Relaxed structures from a DFT study of AlMe3 adsorbed on bare Ge(111), with adatoms and rest atoms (2×2)

They can include metastable forms and reference structures, such as a clean host or a free molecule. Learned potentials proposed many of the starting structures, and made any amorphous part.

A slab (AlC3Ge75H21), relaxed in r2SCAN+rVV10 with the first 36 atoms held:
100
Lattice="13.8561 0 0 -6.928 11.9997 0 0 0 31" pbc="T T F"
H 0.021 0.011 5.003
H 6.934 0.01 5
H 3.463 1.998 5.003
H 10.391 2.024 5.003
H 0.006 4.01 5
H 6.949 4.011 5.003
H 3.463 6.024 5.003
H 10.391 5.998 5.003
H 0.021 8.011 5.003
H 6.934 8.01 5
H -3.465 10.024 5.003
H 3.463 9.998 5.003
Ge 0 0 6.544
Ge 6.928 0 6.544
Ge 3.464 2 6.544
Ge 10.392 2 6.544
Ge 0 4 6.544
Ge 6.928 4 6.544
Ge -3.464 6 6.544
Ge 3.464 6 6.544
Ge 0 8 6.544
Ge 6.928 8 6.544
Ge -3.464 10 6.544
Ge 3.464 10 6.544
Ge 4.619 0 7.36
Ge 11.547 0 7.36
Ge 1.155 2 7.36
Ge 8.083 2 7.36
Ge -2.309 4 7.36
Ge 4.619 4 7.36
Ge 1.155 6 7.36
Ge 8.083 6 7.36
Ge -2.309 8 7.36
Ge 4.619 8 7.36
Ge -5.773 10 7.36
Ge 1.155 10 7.36
Ge 4.702 0.007 9.794
Ge 11.549 0.008 9.838
Ge 8.047 1.935 9.794
Ge 1.12 2.075 9.794
Ge -2.225 4.004 9.794
Ge 4.621 4.003 9.838
Ge 1.117 5.936 9.794
Ge 8.05 6.069 9.796
Ge -2.303 8.005 9.838
Ge 4.696 8.005 9.796
Ge 8.05 9.941 9.796
Ge 1.117 10.074 9.794
Ge 2.316 0.009 10.241
Ge 9.244 3.997 10.241
Ge 2.305 8.004 10.241
Ge 9.257 0.003 10.731
Ge 5.769 2.019 10.731
Ge 12.698 1.99 10.731
Ge 2.329 4.005 10.731
Ge -1.161 6.018 10.731
Ge 5.767 5.989 10.722
Ge -4.597 8.004 10.723
Ge -1.161 9.991 10.73
Ge 5.768 10.02 10.723
Ge 2.323 0.022 12.62
Ge 9.252 4.012 12.619
Ge 2.314 8.017 12.62
Ge 9.075 0.011 13.233
Ge 5.867 1.865 13.233
Ge -1.065 2.152 13.233
Ge 2.147 4.012 13.233
Ge -1.063 5.864 13.233
Ge 5.834 6.104 13.223
Ge 9.131 8.011 13.223
Ge 5.838 9.913 13.224
Ge -1.067 10.152 13.233
Ge 0.124 0.02 13.783
Ge 3.424 1.928 13.774
Ge 10.348 2.093 13.769
Ge 7.052 3.996 13.782
Ge 10.352 5.905 13.786
Ge 3.4 6.104 13.782
Ge 0.104 8.008 13.768
Ge 3.403 9.917 13.787
Ge -3.508 10.116 13.782
Ge 6.933 8.006 14.316
Ge 6.932 0.006 14.488
Ge 0.004 4.006 14.488
Ge 2.313 0.005 15.222
Ge 9.241 4.01 15.221
Ge 2.317 8.007 15.221
H 7.386 5.444 16.998
H 8.925 6.333 17
H 4.493 7.113 16.991
Al 6.933 8.003 16.975
H 4.491 8.891 17.005
H -4.932 9.672 16.998
H 7.386 10.562 17.002
C 7.903 6.324 17.392
C 4.995 8 17.392
C 7.904 9.681 17.393
H 7.978 6.192 18.478
H 4.84 7.991 18.477
H 7.982 9.812 18.479

A slab (AlC3Ge75H21), relaxed in r2SCAN+rVV10 with the first 36 atoms held:
100
Lattice="13.8561 0 0 -6.928 11.9997 0 0 0 31" pbc="T T F"
H 0.021 0.011 5.003
H 6.934 0.01 5
H 3.463 1.998 5.003
H 10.391 2.024 5.003
H 0.006 4.01 5
H 6.949 4.011 5.003
H 3.463 6.024 5.003
H 10.391 5.998 5.003
H 0.021 8.011 5.003
H 6.934 8.01 5
H -3.465 10.024 5.003
H 3.463 9.998 5.003
Ge 0 0 6.544
Ge 6.928 0 6.544
Ge 3.464 2 6.544
Ge 10.392 2 6.544
Ge 0 4 6.544
Ge 6.928 4 6.544
Ge -3.464 6 6.544
Ge 3.464 6 6.544
Ge 0 8 6.544
Ge 6.928 8 6.544
Ge -3.464 10 6.544
Ge 3.464 10 6.544
Ge 4.619 0 7.36
Ge 11.547 0 7.36
Ge 1.155 2 7.36
Ge 8.083 2 7.36
Ge -2.309 4 7.36
Ge 4.619 4 7.36
Ge 1.155 6 7.36
Ge 8.083 6 7.36
Ge -2.309 8 7.36
Ge 4.619 8 7.36
Ge -5.773 10 7.36
Ge 1.155 10 7.36
Ge 4.702 0.004 9.794
Ge 11.549 0.003 9.838
Ge 8.044 1.935 9.794
Ge 1.122 2.068 9.796
Ge -2.234 4.005 9.796
Ge 4.625 4.006 9.838
Ge 1.121 5.94 9.796
Ge 8.045 6.073 9.794
Ge -2.307 8.008 9.838
Ge 4.701 8.007 9.794
Ge 8.046 9.934 9.794
Ge 1.12 10.075 9.794
Ge 9.232 4.002 10.241
Ge 2.314 8.008 10.241
Ge -4.614 11.996 10.241
Ge 9.257 0.005 10.731
Ge 5.766 2.018 10.731
Ge 12.696 1.989 10.722
Ge 2.331 4.004 10.722
Ge -1.162 6.02 10.722
Ge 5.767 5.991 10.731
Ge -4.599 8.002 10.731
Ge -1.159 9.99 10.731
Ge 5.768 10.019 10.731
Ge 2.324 0.015 12.62
Ge 9.243 4.021 12.619
Ge 2.325 8.026 12.619
Ge 9.076 0.015 13.233
Ge 5.866 1.866 13.233
Ge -1.093 2.106 13.222
Ge 2.203 4.013 13.222
Ge -1.089 5.914 13.222
Ge 5.861 6.154 13.233
Ge 9.076 8.012 13.233
Ge 5.868 9.867 13.233
Ge -1.065 10.153 13.233
Ge 3.424 1.907 13.787
Ge 10.328 2.107 13.782
Ge 7.033 4.009 13.768
Ge 10.332 5.919 13.788
Ge 3.42 6.118 13.782
Ge 0.124 8.021 13.781
Ge 3.424 9.93 13.774
Ge -3.508 10.095 13.768
Ge -6.803 11.998 13.783
Ge 0.005 4.008 14.315
Ge 6.933 0.008 14.487
Ge 6.933 8.007 14.487
Ge 2.314 0.012 15.222
Ge 9.246 4.008 15.221
Ge 2.312 8.006 15.221
H 0.481 1.454 17.005
H 2.012 2.355 16.996
H 11.426 3.095 16.997
Al 0.005 4.007 16.975
H -2.444 4.872 17.002
H 1.979 5.696 17.008
H 0.432 6.572 16.993
C 0.993 2.34 17.393
C -1.933 3.986 17.393
C 0.955 5.697 17.394
H 1.075 2.212 18.479
H -2.086 3.982 18.478
H 1.022 5.833 18.479

A slab (AlC3Ge75H21), relaxed in r2SCAN+rVV10 with the first 36 atoms held:
100
Lattice="13.8561 0 0 -6.928 11.9997 0 0 0 31" pbc="T T F"
H 0.021 0.011 5.003
H 6.934 0.01 5
H 3.463 1.998 5.003
H 10.391 2.024 5.003
H 0.006 4.01 5
H 6.949 4.011 5.003
H 3.463 6.024 5.003
H 10.391 5.998 5.003
H 0.021 8.011 5.003
H 6.934 8.01 5
H -3.465 10.024 5.003
H 3.463 9.998 5.003
Ge 0 0 6.544
Ge 6.928 0 6.544
Ge 3.464 2 6.544
Ge 10.392 2 6.544
Ge 0 4 6.544
Ge 6.928 4 6.544
Ge -3.464 6 6.544
Ge 3.464 6 6.544
Ge 0 8 6.544
Ge 6.928 8 6.544
Ge -3.464 10 6.544
Ge 3.464 10 6.544
Ge 4.619 0 7.36
Ge 11.547 0 7.36
Ge 1.155 2 7.36
Ge 8.083 2 7.36
Ge -2.309 4 7.36
Ge 4.619 4 7.36
Ge 1.155 6 7.36
Ge 8.083 6 7.36
Ge -2.309 8 7.36
Ge 4.619 8 7.36
Ge -5.773 10 7.36
Ge 1.155 10 7.36
Ge 4.699 0.005 9.795
Ge 11.55 0.006 9.84
Ge 8.048 1.935 9.794
Ge 1.119 2.071 9.795
Ge -2.225 4.002 9.798
Ge 4.621 4.006 9.837
Ge 1.117 5.936 9.794
Ge 8.047 6.072 9.795
Ge -2.308 8.007 9.836
Ge 4.702 8.007 9.795
Ge 8.047 9.938 9.794
Ge 1.12 10.073 9.794
Ge 2.314 0.004 10.249
Ge 9.241 4.001 10.239
Ge 2.312 8.002 10.233
Ge 9.257 0.004 10.732
Ge 5.768 2.019 10.725
Ge 12.698 1.986 10.74
Ge 2.328 4.002 10.728
Ge -1.163 6.021 10.724
Ge 5.767 5.989 10.727
Ge -4.601 8.005 10.729
Ge -1.159 9.99 10.726
Ge 5.77 10.02 10.73
Ge 2.293 0.022 12.631
Ge 9.251 4.021 12.623
Ge 2.312 8.015 12.614
Ge 9.074 0.015 13.234
Ge 5.871 1.872 13.226
Ge -1.068 2.154 13.248
Ge 2.139 4.027 13.232
Ge -1.068 5.873 13.22
Ge 5.854 6.151 13.226
Ge 9.064 8.005 13.232
Ge 5.859 9.867 13.229
Ge -1.064 10.149 13.226
Ge 3.422 1.939 13.742
Ge -3.511 10.088 13.747
Ge 0.104 0.004 13.812
Ge 10.343 2.1 13.776
Ge 7.038 4.013 13.767
Ge 10.347 5.926 13.776
Ge 3.412 6.105 13.771
Ge 0.108 8.007 13.768
Ge 3.414 9.924 13.759
Ge 6.926 0.007 14.484
Ge -0.003 4.026 14.483
Ge 6.919 8.003 14.483
Ge 9.239 4.009 15.206
Ge 2.315 8.017 15.199
Ge -4.503 11.99 15.216
H 11.569 0.101 15.963
H 5.075 10.407 16.266
C 5.187 11.43 16.634
H 8.186 9.553 17.033
Al -6.788 11.924 16.966
H -0.135 2.5 17.111
H 1.533 2.093 17.498
C 0.499 1.752 17.594
H 4.677 11.477 17.605
C -5.67 10.442 17.669
H -4.636 10.678 17.927
H 7.685 10.159 18.606
H 0.262 1.776 18.666

A slab (AlC3Ge75H21), relaxed in r2SCAN+rVV10 with the first 36 atoms held:
100
Lattice="13.8561 0 0 -6.928 11.9997 0 0 0 31" pbc="T T F"
H 0.021 0.011 5.003
H 6.934 0.01 5
H 3.463 1.998 5.003
H 10.391 2.024 5.003
H 0.006 4.01 5
H 6.949 4.011 5.003
H 3.463 6.024 5.003
H 10.391 5.998 5.003
H 0.021 8.011 5.003
H 6.934 8.01 5
H -3.465 10.024 5.003
H 3.463 9.998 5.003
Ge 0 0 6.544
Ge 6.928 0 6.544
Ge 3.464 2 6.544
Ge 10.392 2 6.544
Ge 0 4 6.544
Ge 6.928 4 6.544
Ge -3.464 6 6.544
Ge 3.464 6 6.544
Ge 0 8 6.544
Ge 6.928 8 6.544
Ge -3.464 10 6.544
Ge 3.464 10 6.544
Ge 4.619 0 7.36
Ge 11.547 0 7.36
Ge 1.155 2 7.36
Ge 8.083 2 7.36
Ge -2.309 4 7.36
Ge 4.619 4 7.36
Ge 1.155 6 7.36
Ge 8.083 6 7.36
Ge -2.309 8 7.36
Ge 4.619 8 7.36
Ge -5.773 10 7.36
Ge 1.155 10 7.36
Ge 4.61 0.006 9.796
Ge 11.534 0.017 9.846
Ge 8.063 1.937 9.778
Ge 1.151 2.026 9.813
Ge -2.223 4 9.794
Ge 4.598 4.018 9.814
Ge 1.135 5.902 9.815
Ge 8.069 6.096 9.811
Ge -2.306 7.98 9.811
Ge 4.691 8.004 9.787
Ge -5.77 9.996 9.809
Ge 1.137 10.071 9.777
Ge 9.243 4.008 10.23
Ge 2.303 7.992 10.232
Ge 2.284 0.011 10.571
Ge 5.774 2.03 10.58
Ge -1.153 9.98 10.577
Ge -1.15 1.998 10.714
Ge -1.152 6.01 10.731
Ge 5.772 5.988 10.693
Ge -4.577 8.046 10.748
Ge 5.771 10.014 10.659
Ge 9.23 0.003 10.771
Ge 2.337 3.963 10.796
Ge 9.27 4.032 12.622
Ge 2.317 7.97 12.622
Ge 2.329 0.01 12.977
Ge 5.786 1.989 13.011
Ge -1.133 10.019 13.007
Ge 5.76 9.987 13.123
Ge -1.103 2.12 13.197
Ge -1.04 5.824 13.243
Ge 5.807 6.072 13.195
Ge 9.061 0.01 13.326
Ge 2.236 3.901 13.344
Ge -4.565 8.087 13.271
Ge 7.06 3.993 13.731
Ge 0.102 7.985 13.714
Ge 10.329 2.114 13.804
Ge 10.374 5.899 13.797
Ge 3.385 6.079 13.806
Ge 3.368 9.883 13.821
Ge 0.005 0.017 13.863
Ge 6.96 8.053 14.039
Ge -3.344 10.179 14.049
Ge 6.68 0.005 14.101
Ge 3.578 1.841 14.067
Ge 0.01 3.947 14.479
Ge 9.226 4 15.225
Ge 2.268 7.997 15.226
Ge 4.586 0.009 15.846
C -6.801 11.902 15.834
H -6.132 11.081 16.108
H 0.539 0.827 16.238
H 6.066 11.734 16.264
Al 7.015 8.149 16.514
H 9.374 7.336 17.034
H -4.502 9.082 16.972
H 4.712 9.001 17.207
H 4.751 7.252 17.274
C 8.786 8.214 17.324
C 5.335 8.15 17.502
H 8.754 8.253 18.415
H 5.479 8.195 18.584

A slab (AlC3Ge75H21), relaxed in r2SCAN+rVV10 with the first 36 atoms held:
100
Lattice="13.8561 0 0 -6.928 11.9997 0 0 0 31" pbc="T T F"
H 0.021 0.011 5.003
H 6.934 0.01 5
H 3.463 1.998 5.003
H 10.391 2.024 5.003
H 0.006 4.01 5
H 6.949 4.011 5.003
H 3.463 6.024 5.003
H 10.391 5.998 5.003
H 0.021 8.011 5.003
H 6.934 8.01 5
H -3.465 10.024 5.003
H 3.463 9.998 5.003
Ge 0 0 6.544
Ge 6.928 0 6.544
Ge 3.464 2 6.544
Ge 10.392 2 6.544
Ge 0 4 6.544
Ge 6.928 4 6.544
Ge -3.464 6 6.544
Ge 3.464 6 6.544
Ge 0 8 6.544
Ge 6.928 8 6.544
Ge -3.464 10 6.544
Ge 3.464 10 6.544
Ge 4.619 0 7.36
Ge 11.547 0 7.36
Ge 1.155 2 7.36
Ge 8.083 2 7.36
Ge -2.309 4 7.36
Ge 4.619 4 7.36
Ge 1.155 6 7.36
Ge 8.083 6 7.36
Ge -2.309 8 7.36
Ge 4.619 8 7.36
Ge -5.773 10 7.36
Ge 1.155 10 7.36
Ge 8.045 1.932 9.791
Ge 1.123 2.062 9.783
Ge -2.24 4.004 9.783
Ge 4.635 4.011 9.829
Ge 1.149 5.99 9.802
Ge 8.027 6.075 9.805
Ge -2.308 8.02 9.829
Ge 4.671 8.005 9.804
Ge 8.043 9.933 9.791
Ge 1.132 10.048 9.804
Ge -2.216 11.989 9.806
Ge 4.609 11.983 9.822
Ge 9.229 4.003 10.231
Ge -4.612 11.994 10.232
Ge 2.324 8.026 10.442
Ge 9.247 0.007 10.718
Ge 5.764 2.02 10.722
Ge 12.686 1.972 10.665
Ge 2.33 4.007 10.655
Ge -1.159 6.021 10.655
Ge -4.597 8.002 10.723
Ge 5.776 10.012 10.717
Ge 5.747 5.999 10.765
Ge -1.142 9.976 10.765
Ge 2.38 0.023 12.618
Ge 9.223 4.071 12.618
Ge 2.392 8.143 12.833
Ge -1.143 2.019 13.145
Ge 2.29 4.014 13.119
Ge -1.133 5.99 13.12
Ge 9.111 0.018 13.203
Ge 5.895 1.869 13.222
Ge 9.061 8.039 13.223
Ge 5.853 9.9 13.202
Ge 5.822 6.16 13.29
Ge -1.042 10.122 13.29
Ge 3.46 1.916 13.78
Ge 10.299 2.126 13.756
Ge 7.033 4.024 13.778
Ge 10.32 5.954 13.779
Ge -3.497 10.102 13.779
Ge -6.772 11.982 13.755
Ge 0.001 4.002 13.926
Ge 3.373 6.09 13.89
Ge 0.123 7.966 13.892
Ge 3.506 10.069 13.999
Ge 6.97 0.021 14.468
Ge 6.923 8.048 14.47
Ge 2.317 0.017 15.212
Ge 9.247 4.014 15.212
Ge 2.06 7.566 15.493
C -0.014 3.971 15.893
H 0.475 3.061 16.242
H -1.045 3.988 16.247
H 0.518 4.839 16.283
Al 3.247 9.624 16.531
H 5.326 8.155 17.106
H 0.934 10.693 17.086
H 5.674 9.857 17.341
H 2.231 11.849 17.315
C 1.962 10.795 17.44
C 4.896 9.095 17.455
H 4.694 8.996 18.527
H 1.971 10.583 18.514
